Relaxed structures from a DFT study of rutile TiO2 with 2 Al for Ti and 1 O vacancy in 8 formula units; lowest arrangement found, (110) film strained 50% of the way to the lattice of IrO2

They can include metastable forms, forms that only their symmetry keeps from distorting, and reference structures, such as a clean host or a free molecule. Many lattices were held, and may come from another functional. Learned potentials proposed many of the starting structures, and made any amorphous part.

A crystal, started in the rutile structure (Al2Ti6O15), relaxed in r2SCAN+rVV10 while clamped as a (110) film:
{"group": "Cm", "cell": {"a": 13.754, "b": 6.274, "c": 6.427, "beta": 117.23}, "sites": [["Al", "2a", 0.3666, 0.5, 0.3662], ["Al", "2a", 0.3963, 0, 0.9195], ["O", "2a", 0.0067, 0.5, 0.2119], ["O", "2a", 0.252, 0.5, 0.449], ["O", "2a", 0.2529, 0.5, 0.0558], ["O", "2a", 0.256, 0, 0.9047], ["O", "2a", 0.4876, 0.5, 0.6834], ["O", "2a", 0.4924, 0.5, 0.3018], ["O", "2a", 0.499, 0, 0.8067], ["O", "4b", 0.1265, 0.2982, 0.6261], ["O", "4b", 0.1299, 0.191, 0.1236], ["O", "4b", 0.3682, 0.1955, 0.3683], ["O", "4b", 0.3779, 0.2962, 0.8759], ["Ti", "2a", 0.099, 0, 0.6173], ["Ti", "2a", 0.1315, 0.5, 0.1603], ["Ti", "2a", 0.2477, 0.5, 0.7629], ["Ti", "2a", 0.2499, 0, 0.1802], ["Ti", "2a", 0.4901, 0, 0.5139], ["Ti", "2a", 0.4921, 0.5, 0.0037]]}

A crystal, started in the rutile structure (Al2Ti6O15), relaxed in LDA while clamped as a (110) film:
{"group": "Cm", "cell": {"a": 13.659, "b": 6.231, "c": 6.381, "beta": 117.33}, "sites": [["Al", "2a", 0.3665, 0.5, 0.3661], ["Al", "2a", 0.3962, 0, 0.9195], ["O", "2a", 0, 0.5, 0.8082], ["O", "2a", 0.0076, 0.5, 0.214], ["O", "2a", 0.2516, 0.5, 0.4495], ["O", "2a", 0.2521, 0.5, 0.0549], ["O", "2a", 0.2551, 0, 0.9027], ["O", "2a", 0.4867, 0.5, 0.6842], ["O", "2a", 0.4933, 0.5, 0.3029], ["O", "4b", 0.1262, 0.2985, 0.6269], ["O", "4b", 0.1298, 0.1908, 0.1223], ["O", "4b", 0.3683, 0.1951, 0.3674], ["O", "4b", 0.3778, 0.2967, 0.8763], ["Ti", "2a", 0.0989, 0, 0.6196], ["Ti", "2a", 0.1313, 0.5, 0.158], ["Ti", "2a", 0.2478, 0.5, 0.7617], ["Ti", "2a", 0.2499, 0, 0.1797], ["Ti", "2a", 0.491, 0, 0.5135], ["Ti", "2a", 0.4928, 0.5, 0.0046]]}

A crystal, started in the rutile structure (Al2Ti6O15), loosely relaxed in PBEsol while clamped as a (110) film:
{"group": "Cm", "cell": {"a": 13.75, "b": 6.272, "c": 6.456, "beta": 117.41}, "sites": [["Al", "2a", 0.3674, 0.5, 0.3662], ["Al", "2a", 0.3972, 0, 0.921], ["O", "2a", 0.0085, 0.5, 0.2139], ["O", "2a", 0.2525, 0.5, 0.4496], ["O", "2a", 0.2535, 0.5, 0.0554], ["O", "2a", 0.2561, 0, 0.9037], ["O", "2a", 0.4879, 0.5, 0.6841], ["O", "2a", 0.4946, 0.5, 0.3034], ["O", "2a", 0.4993, 0, 0.8061], ["O", "4b", 0.1273, 0.2985, 0.6277], ["O", "4b", 0.1309, 0.1912, 0.1225], ["O", "4b", 0.369, 0.195, 0.3673], ["O", "4b", 0.379, 0.2969, 0.8774], ["Ti", "2a", 0.0993, 0, 0.6187], ["Ti", "2a", 0.1324, 0.5, 0.1626], ["Ti", "2a", 0.2472, 0.5, 0.764], ["Ti", "2a", 0.2499, 0, 0.1781], ["Ti", "2a", 0.4903, 0, 0.5151], ["Ti", "2a", 0.4925, 0.5, 0.0041]]}

A crystal, started in the rutile structure (Al2Ti6O15), loosely relaxed in PBEsol while clamped as a (110) film:
{"group": "Cm", "cell": {"a": 13.744, "b": 6.272, "c": 6.431, "beta": 117.37}, "sites": [["Al", "2a", 0.3695, 0.5, 0.3647], ["Al", "2a", 0.4002, 0, 0.9203], ["O", "2a", 0.0057, 0.5, 0.8106], ["O", "2a", 0.0104, 0.5, 0.215], ["O", "2a", 0.2542, 0.5, 0.4457], ["O", "2a", 0.2553, 0.5, 0.0534], ["O", "2a", 0.2585, 0, 0.9052], ["O", "2a", 0.4911, 0.5, 0.6849], ["O", "2a", 0.4957, 0.5, 0.3024], ["O", "4b", 0.1307, 0.2974, 0.625], ["O", "4b", 0.1328, 0.19, 0.1251], ["O", "4b", 0.3716, 0.1948, 0.3681], ["O", "4b", 0.381, 0.2961, 0.8736], ["Ti", "2a", 0.1023, 0, 0.6187], ["Ti", "2a", 0.1343, 0.5, 0.1091], ["Ti", "2a", 0.2497, 0.5, 0.7293], ["Ti", "2a", 0.2515, 0, 0.1793], ["Ti", "2a", 0.4929, 0, 0.4889], ["Ti", "2a", 0.4944, 0.5, 0.0045]]}
